Relaxed structures: amorphous Ti50Zr45Hf5 oxide

A learned potential made each cell by melting and quenching, and DFT then relaxed it at 0 K.

A cell of the glass, with its volume free (Hf2O68Ti17Zr15), relaxed in r2SCAN+rVV10:
102
Lattice="10.5792 0 0 0 10.5792 0 0 0 10.5792" pbc="T T T"
O 8.425 6.476 0.042
Ti 10.046 10.283 0.111
Zr 2.81 2.76 0.164
Ti 5.14 5.474 0.231
O 6.143 9.346 0.249
O 10.08 1.514 0.347
O 6.84 1.857 0.531
Zr 8.558 2.776 0.702
O 0.919 9.108 0.776
O 2.056 1.076 0.926
O 8.888 8.934 1.225
O 6.407 4.562 1.321
O 6.585 7.265 1.331
O 0.209 6.453 1.482
O 4.368 2.764 1.611
O 9.066 4.526 1.552
O 1.13 3.568 1.686
Hf 2.692 9.714 1.785
Ti 5.745 1.472 1.932
O 4.631 0.023 1.981
Ti 7.691 5.894 2.023
O 4.135 5.64 2.05
Ti 5.777 8.971 2.108
O 4.095 8.221 2.215
Hf 0.724 1.669 2.424
O 10.356 10.459 2.362
Ti 0.127 4.919 2.473
O 9.155 2.033 2.57
Zr 10.32 8.252 2.58
O 7.072 0.043 2.669
Zr 5.081 4.2 3.135
O 1.719 8.317 3.082
O 8.913 6.698 3.152
Ti 8.726 0.274 3.348
O 2.338 0.578 3.256
O 6.166 2.373 3.528
Zr 3.206 6.886 3.601
O 6.916 5.184 3.662
O 1.505 5.53 3.695
O 6.41 8.352 3.682
O 9.877 4.428 4.176
O 9.457 9.235 4.262
O 3.653 2.911 4.357
O 0.645 2.134 4.457
O 4.245 5.338 4.683
Ti 3.038 1.144 4.861
O 8.589 1.285 4.875
O 4.036 8.383 4.853
Ti 9.769 2.787 5.347
Zr 8.187 5.553 5.274
Ti 0.762 5.572 5.444
Ti 5.869 8.505 5.39
O 4.656 0.623 5.45
Zr 6.589 1.564 5.475
O 10.026 6.802 5.485
O 2.096 7.018 5.584
O 2.073 10.192 5.633
O 7.701 3.496 5.72
O 6.554 6.847 5.819
O 6.852 10.062 5.828
Zr 3.687 3.955 6.135
Ti 9.952 8.709 6.067
Ti 2.887 8.502 6.419
O 9.967 4.444 6.457
O 2.722 1.938 6.683
O 1.881 4.658 6.775
O 9.72 10.452 6.781
O 5.329 2.75 6.909
O 8.523 8.294 6.913
O 10.549 2.236 7.058
Zr 1.061 0.448 7.247
O 4.897 8.27 7.153
O 0.958 8.775 7.217
O 7.684 5.379 7.346
O 7.609 1.56 7.383
O 4.292 5.342 7.507
Ti 4.246 1.122 7.749
Zr 7.83 10.096 7.741
Zr 7.204 3.506 7.937
Zr 6.012 6.452 7.863
O 3.143 10.122 7.949
O 2.835 7.519 8.121
Ti 10.529 3.721 8.232
O 5.711 0.097 8.285
O 0.168 5.568 8.6
Zr 2.47 5.577 8.717
O 6.92 8.215 8.737
O 8.927 3.411 9.194
O 1.466 3.456 9.245
Zr 4.844 9.026 9.178
O 0.682 10.567 9.189
O 3.872 1.896 9.29
O 6.162 4.704 9.266
Zr 1.614 8.676 9.327
O 10.086 8.132 9.493
O 4.926 6.942 9.719
O 8.488 10.136 9.674
Ti 10.275 6.514 10.13
O 3.586 4.659 10.208
O 1.671 6.748 10.154
O 3.284 9.292 10.422
Ti 7.718 8.269 10.493

A cell of the glass, with its volume free (HfO66Ti17Zr15), relaxed in r2SCAN+rVV10:
99
Lattice="10.5134 0 0 0 10.5134 0 0 0 10.5134" pbc="T T T"
O 10.21 0.336 0.048
O 6.554 10.02 0.147
Ti 9.474 2.271 0.152
O 8.635 8.566 0.245
Zr 5.802 4.389 0.294
O 9.685 4.008 0.419
Ti 6.269 1.419 0.529
O 1.799 3.405 0.563
O 10.079 6.567 0.678
O 4.182 8.557 0.735
O 2.072 0.6 0.803
Ti 0.596 5.071 0.93
O 7.574 5.402 1.069
O 6.994 2.96 1.212
O 2.355 6.328 1.168
Ti 2.513 8.141 1.3
O 4.139 3.721 1.529
O 4.704 0.984 1.643
O 5.37 5.838 1.819
Zr 2.972 2.088 1.893
Zr 7.548 9.271 1.932
O 9.567 1.84 2.032
Zr 0.361 0.089 2.085
O 7.14 0.744 2.408
Zr 3.53 5.398 2.558
O 1.239 4.733 2.729
O 1.52 8.974 2.689
O 7.855 7.438 2.948
Ti 6.939 5.629 2.983
O 5.811 9.205 2.96
O 9.294 9.569 2.974
O 1.544 1.259 3.252
Zr 7.974 2.533 3.345
O 3.429 7.373 3.317
Ti 5.294 0.561 3.404
O 8.752 4.603 3.431
O 6.358 3.886 3.459
O 3.968 2.01 3.792
O 0.038 7.079 3.97
O 3.908 10.078 4.222
O 5.886 6.313 4.31
Ti 9.049 7.995 4.304
O 3.641 4.496 4.358
Zr 0.006 4.963 4.361
Zr 5.047 8.128 4.532
O 6.382 1.637 4.64
Zr 1.894 7.948 4.571
Zr 2.558 1.011 5.144
Zr 5.21 3.397 5.12
O 8.944 2.296 5.157
O 1.24 3.458 5.214
O 1.727 6.016 5.394
O 1.232 9.608 5.433
O 6.493 9.041 5.605
O 8.449 6.858 5.686
O 9.112 9.259 5.696
O 3.548 8.034 5.931
Ti 2.585 4.555 5.986
O 6.885 3.853 6.182
O 3.708 2.467 6.3
O 9.875 4.811 6.334
O 0.833 1.265 6.387
Ti 7.755 2.089 6.644
O 3.452 10.506 6.708
O 4.346 4.986 6.758
Ti 7.584 8.335 6.765
Ti 10.451 10.11 6.81
Hf 0.074 2.991 7.063
Zr 8.054 5.219 7.218
O 6.536 6.728 7.187
O 6.26 1.382 7.353
O 9.009 0.692 7.453
O 1.772 4.026 7.624
Ti 3.097 8.85 7.631
O 1.696 7.659 7.727
O 8.648 3.236 7.821
Zr 4.396 1.294 8.014
Ti 5.111 5.893 8.116
O 9.699 8.849 8.168
O 6.937 9.141 8.288
O 1.429 10.141 8.261
O 4.325 7.582 8.508
O 8.954 6.344 8.798
O 6.526 4.871 8.898
O 4.178 10.012 8.962
O 2.782 2.079 9.055
O 0.225 2.276 9.101
Zr 0.388 7.344 9.184
Zr 8.396 10.077 9.289
Ti 2.426 4.007 9.427
O 4.035 4.889 9.529
Ti 1.399 0.85 9.563
O 1.186 5.427 9.599
O 5.312 2.32 9.836
Ti 5.293 8.672 9.842
O 7.973 1.475 9.949
O 6.429 7.279 10.198
Ti 8.218 6.677 10.485
O 1.391 8.52 10.463

A cell of the glass, with its volume free (Hf2O66Ti16Zr15), relaxed in r2SCAN+rVV10:
99
Lattice="10.4683 0 0 0 10.4683 0 0 0 10.4683" pbc="T T T"
Zr 0.446 7.914 0.139
O 7.561 3.839 0.217
Ti 8.903 5.088 0.164
O 8.063 6.654 0.618
O 4.103 6.215 0.714
O 5.238 3.608 0.848
O 4.431 9.316 0.783
O 6.032 0.836 0.952
O 2.199 4.139 1.163
O 9.652 9.035 1.317
O 1.761 9.506 1.275
O 3.341 1.188 1.352
O 8.791 1.868 1.388
O 9.992 4.285 1.591
Hf 6.864 2.517 1.748
Zr 3.231 7.836 1.67
O 0.809 1.627 1.908
O 1.366 7.07 2.038
Ti 4.773 0.11 2.165
Zr 5.166 5.23 2.193
Hf 8.007 8.107 2.231
O 6.139 7.168 2.341
Zr 2.565 2.761 2.527
Ti 9.73 2.697 2.643
Zr 0.336 10.227 2.559
O 9.251 6.746 2.843
O 6.829 4.293 2.912
O 6.582 9.681 2.878
O 4.005 9.178 3.214
O 5.442 1.564 3.333
O 3.935 3.997 3.425
Zr 0.322 5.749 3.375
O 4.049 6.656 3.364
O 7.893 2.104 3.575
O 9.101 9.645 3.701
O 1.149 3.643 3.756
Ti 5.486 8.154 3.874
O 9.378 4.16 4.107
Ti 7.002 0.518 4.323
O 2.941 1.469 4.26
O 10.258 1.511 4.327
O 7.423 7.697 4.389
O 1.186 9.85 4.36
O 1.894 6.098 4.803
Zr 7.468 3.875 4.91
Zr 4.475 2.653 5.125
O 5.789 9.786 5.179
O 5.555 4.556 5.272
Zr 3.854 5.783 5.295
O 10.129 6.767 5.299
Ti 9.881 10.126 5.3
Ti 0.149 3.023 5.351
O 5.069 7.411 5.554
Ti 2.341 0.413 5.744
O 8.197 0.471 5.725
O 6.379 2.101 5.685
Ti 8.309 7.209 5.833
O 3.179 4.005 6.112
O 8.09 5.404 6.172
O 8.934 2.881 6.339
O 1.314 2.109 6.442
O 3.437 9.487 6.422
Ti 1.036 6.312 6.477
O 9.266 8.834 6.464
O 3.747 1.563 6.733
O 0.319 4.618 6.776
Ti 5.44 8.858 6.792
O 0.918 10.188 6.82
O 3.042 6.587 7.15
O 7.046 7.782 7.199
Zr 7.445 1.522 7.479
Ti 9.061 4.33 7.747
O 0.815 7.689 7.683
O 6.203 10.272 7.717
Zr 2.67 2.972 7.795
O 7.327 3.552 8.035
Zr 2.521 8.759 8.113
Ti 9.941 9.523 8.15
O 8.962 0.537 8.343
O 4.66 8.214 8.482
O 4.37 3.944 8.591
O 8.594 5.775 8.763
O 2.115 4.787 8.901
O 6.05 1.81 9.132
Zr 3.878 6.044 9.121
O 3.387 0.076 9.171
Zr 7.255 7.335 9.215
O 9.271 8.259 9.245
O 9.896 3.699 9.29
O 5.902 5.766 9.279
Ti 5.993 3.66 9.44
O 0.968 9.731 9.395
O 1.755 2.218 9.61
Zr 5.524 10.255 9.714
O 2.481 7.608 9.909
Ti 1.057 4.197 10.24
O 0.235 5.921 10.341
O 6.886 8.938 10.317
Ti 2.173 0.595 10.384

A cell of the glass, with its volume free (Hf2O68Ti17Zr15), relaxed in r2SCAN+rVV10:
102
Lattice="10.7066 0 0 0 10.7066 0 0 0 10.7066" pbc="T T T"
O 10.198 5.485 0.201
Zr 0 9.785 0.438
O 4.468 3.044 0.582
O 2.875 5.976 0.611
O 0.587 7.9 0.554
Ti 8.871 1.805 0.729
O 2.272 9.998 0.746
O 7.071 1.141 0.779
O 0.235 1.294 0.896
O 1.778 3.477 0.923
Ti 4.498 6.953 0.963
O 8.705 8.999 0.976
Ti 3.336 4.227 1.308
O 6.132 8.461 1.344
Ti 8.92 5.015 1.388
O 7.882 3.522 1.47
Zr 5.356 1.604 1.592
O 7.959 6.464 1.843
O 4.975 5.561 2.048
O 3.772 8.101 2.266
Ti 7.915 8.142 2.373
O 0.467 10.044 2.487
O 4.523 0.027 2.587
O 8.995 1.643 2.614
Zr 2.521 9.766 2.754
Ti 5.441 9.132 3.047
Zr 0.286 1.342 3.068
O 5.923 2.854 3.146
O 3.464 3.827 3.113
O 9.571 4.659 3.066
O 7.061 10.096 3.197
O 2.318 0.974 3.414
Zr 7.982 3.199 3.711
O 9.244 8.645 3.657
O 1.064 3.144 3.823
Ti 5.165 4.604 3.771
O 1.021 6.465 3.795
O 6.565 7.738 3.846
O 6.904 4.966 4.399
O 1.707 8.741 4.373
Ti 10.701 7.888 4.457
O 4.222 9.001 4.524
Hf 2.881 2.492 4.62
O 10.135 0.616 4.732
Hf 0.142 4.759 4.779
O 4.665 6.189 4.792
Zr 8.272 10.396 4.843
Zr 2.859 7.12 4.959
O 7.541 1.62 5.095
O 9.481 3.241 5.104
O 9.721 6.437 5.344
O 4.462 3.637 5.385
Zr 6.585 6.761 5.594
O 3.604 0.94 5.814
O 1.97 5.476 5.881
O 7.987 8.492 5.944
O 1.721 2.794 6.236
O 0.094 8.45 6.324
Zr 4.441 9.866 6.348
O 6.425 10.443 6.253
Zr 10.327 2.019 6.581
O 1.058 0.354 6.82
O 6.783 3.667 6.83
O 3.233 7.98 6.752
O 9.05 0.242 6.953
O 10.628 4.279 6.959
Ti 9.499 7.226 7.123
O 5.676 8.152 7.125
Zr 7.123 1.654 7.185
Ti 5.062 3.776 7.151
O 7.82 6.318 7.3
Ti 1.771 4.547 7.548
O 5.267 5.707 7.646
Ti 7.299 9.158 7.64
Ti 10.622 9.878 7.592
Zr 2.673 1.498 7.744
O 5.166 2.008 7.761
O 8.816 2.641 7.914
O 3.232 3.57 8.023
O 3.579 10.354 8.127
O 9.101 8.703 8.212
Ti 3.989 7.179 8.336
O 10.429 6.407 8.439
O 0.676 2.098 8.456
O 2.507 6.16 8.477
O 6.986 10.683 8.669
Zr 9.588 4.369 8.849
Ti 6.74 6.307 8.967
O 0.71 9.751 9.183
O 1.001 4.348 9.328
O 6.985 8.171 9.336
O 7.853 5.15 9.724
O 2.588 1.338 9.849
O 3.653 8.283 9.783
O 5.217 6.376 10.015
Ti 3.419 10.223 10.041
Zr 1.12 6.4 10.186
Ti 1.027 2.45 10.27
O 9.027 0.264 10.369
O 9.76 3.034 10.394
Zr 7.129 9.927 10.571
O 5.023 10.655 10.699

A cell of the glass, with its volume free (HfO66Ti17Zr15), relaxed in r2SCAN+rVV10:
99
Lattice="10.6491 0 0 0 10.6491 0 0 0 10.6491" pbc="T T T"
O 2.48 3.485 0.044
O 1.544 0.828 0.276
O 9.144 10.55 0.268
Zr 9.614 6.046 0.518
O 7.763 6.996 0.466
Ti 1.071 2.549 0.58
Zr 0.285 9.658 0.573
O 6.691 9.69 0.647
O 3.438 5.983 0.667
O 4.233 9.936 0.889
O 5.487 1.529 1.322
O 0.859 5.119 1.272
O 8.397 2.421 1.391
O 5.999 5.037 1.386
O 10.326 7.808 1.368
O 2.195 8.553 1.466
Zr 7.428 0.618 1.777
Ti 7.732 4.096 1.91
O 4.887 7.612 1.87
Zr 6.897 8.041 1.874
O 9.062 5.147 2.297
Ti 4.313 5.524 2.285
O 0.806 2.628 2.469
O 3.649 3.784 2.489
O 0.245 10.327 2.489
Ti 4.666 2.124 2.898
Zr 3.77 9.436 2.862
Zr 1.023 7.619 3.024
O 7.862 9.544 2.96
O 3.532 0.801 3.08
O 2.623 6.183 3.079
Zr 1.566 4.467 3.284
Ti 0.328 1.111 3.533
O 6.406 1.176 3.537
O 7.047 3.926 3.602
O 7.277 7.041 3.778
O 5.381 9.147 3.948
O 0.3 5.835 4.05
O 4.937 5.51 4.099
O 2.317 8.8 4.14
O 9.479 1.428 4.404
Ti 6.802 5.399 4.58
O 10.487 8.298 4.551
O 4.886 2.725 4.717
O 1.504 0.67 4.846
O 2.333 3.571 4.917
Zr 7.144 8.942 4.886
Ti 6.21 1.515 5.354
Ti 4.14 4.422 5.604
O 7.647 0.058 5.748
O 8.343 5.195 5.715
Zr 9.883 6.602 5.679
Zr 1.29 9.31 5.909
O 4.998 0.474 6.182
O 5.911 4.8 6.235
Ti 9.171 1.066 6.295
Zr 2.124 1.994 6.299
O 7.481 2.535 6.281
O 3.227 5.722 6.313
O 8.242 7.803 6.294
O 10.308 10.435 6.527
O 0.139 2.542 6.563
O 5.858 8.368 6.611
O 0.358 5.243 6.835
O 2.915 8.316 6.841
O 0.409 7.746 6.936
O 2.547 0.109 7.142
O 3.773 3.1 7.058
Ti 7.447 4.18 7.184
Hf 4.451 9.618 7.348
Zr 1.928 6.572 7.578
Ti 7.164 7.764 7.854
Ti 0.267 3.76 7.976
O 9.107 3.825 8.087
O 7.383 6.006 8.218
O 8.71 1.029 8.333
O 1.738 2.134 8.399
O 2.032 4.608 8.577
O 6.059 10.111 8.735
O 6.737 3.565 8.792
O 8.361 8.673 8.85
Ti 3.511 3.251 8.915
Ti 2.181 0.323 9.075
O 3.619 9.667 9.24
O 0.911 9.746 9.269
O 4.549 4.588 9.38
Ti 7.927 10.357 9.374
O 4.014 1.512 9.502
O 2.402 7.109 9.459
O 5.465 7.342 9.546
O 0.175 5.9 9.595
Zr 8.372 2.675 9.745
Zr 6.277 5.468 9.938
O 10.456 2.99 10.008
O 7.005 1.217 10.236
Ti 5.18 0.32 10.34
Ti 1.899 5.404 10.367
O 8.141 4.568 10.622
Zr 3.824 7.986 10.64

A cell of the glass, with its volume free (Hf2O66Ti16Zr15), relaxed in r2SCAN+rVV10:
99
Lattice="10.4597 0 0 0 10.4597 0 0 0 10.4597" pbc="T T T"
O 8.856 7.877 0.037
Ti 6.866 7.837 0.208
O 7.668 1.809 0.476
O 9.432 10.384 0.556
O 0.902 4.975 0.673
O 5.177 8.403 0.69
O 10.094 2.876 0.817
Ti 7.513 3.622 0.836
O 3.317 3.764 0.888
O 5.723 3.895 1.069
O 4.997 0.407 1.401
O 1.157 0.846 1.39
O 6.716 6.224 1.388
Ti 4.597 2.255 1.46
Zr 4.508 5.627 1.614
O 2.499 6.55 1.605
Ti 9.391 8.754 1.736
Zr 1.425 3.163 1.776
O 0.708 8.475 2.028
Zr 9.244 1.484 2.059
O 7.451 8.544 2.189
O 8.253 3.499 2.445
Zr 4.922 9.148 2.636
O 3.088 2.067 2.676
Ti 1.01 6.553 2.75
O 9.4 6.829 2.684
Ti 7.597 6.707 2.96
O 5.466 2.454 3.131
O 4.88 7.077 3.14
O 3.092 9.467 3.066
Zr 1.339 10.308 3.126
O 0.927 4.678 3.231
O 9.583 10.067 3.155
O 7.707 1.273 3.365
O 0.318 2.159 3.357
O 4.014 4.71 3.449
O 6.895 5.133 3.843
Ti 3.951 2.929 4.207
Zr 7.129 3.11 4.237
O 1.573 7.221 4.288
O 5.65 9.941 4.342
O 6.945 7.45 4.595
Zr 5.246 5.896 4.842
Zr 7.697 10.334 4.772
Ti 0.402 3.643 4.861
O 2.273 3.042 5.004
O 9.001 3.421 5.12
O 1.336 0.191 5.16
O 5.244 3.754 5.419
O 4.032 1.341 5.525
O 8.978 8.752 5.507
O 6.787 1.655 5.733
O 0.702 5.13 5.872
O 9.072 0.758 5.971
Ti 4.779 10.112 6.112
O 3.75 6.126 6.214
Hf 1.801 6.665 6.204
Ti 7.541 7.831 6.313
Ti 2.142 1.66 6.369
O 3.369 9.052 6.392
O 0.506 2.457 6.528
O 6.614 9.33 6.542
Hf 10.449 9.894 6.508
O 6.284 6.33 6.776
Zr 8.777 2.485 7.045
O 7.134 3.79 7.147
O 0.705 8.113 7.103
Zr 5.439 2.511 7.206
O 3.24 2.482 7.64
O 1.543 0.214 7.725
O 8.67 7.118 7.661
O 4.973 0.5 7.751
O 9.499 4.303 7.787
Zr 7.767 5.349 8.202
Zr 4.602 6.407 8.223
O 7.245 1.551 8.292
O 2.566 7.018 8.256
Ti 2.641 8.965 8.294
O 4.841 4.27 8.391
O 9.503 9.819 8.434
O 4.454 8.529 8.639
O 9.758 1.819 8.905
O 2.054 4.656 8.933
Ti 9.982 7.881 8.945
O 0.189 6.242 9.232
Ti 3.345 3.334 9.332
O 6.466 6.678 9.303
Ti 8.195 0.582 9.463
Zr 0.082 3.905 9.486
O 1.093 8.67 9.634
O 2.904 10.217 9.743
Zr 0.834 0.46 9.807
O 1.691 2.394 9.843
O 6.963 9.659 9.786
Zr 4.92 10.288 9.808
O 4.617 1.974 9.957
O 8.378 4.587 10.012
O 3.906 6.044 10.144
Ti 1.96 6.186 10.125
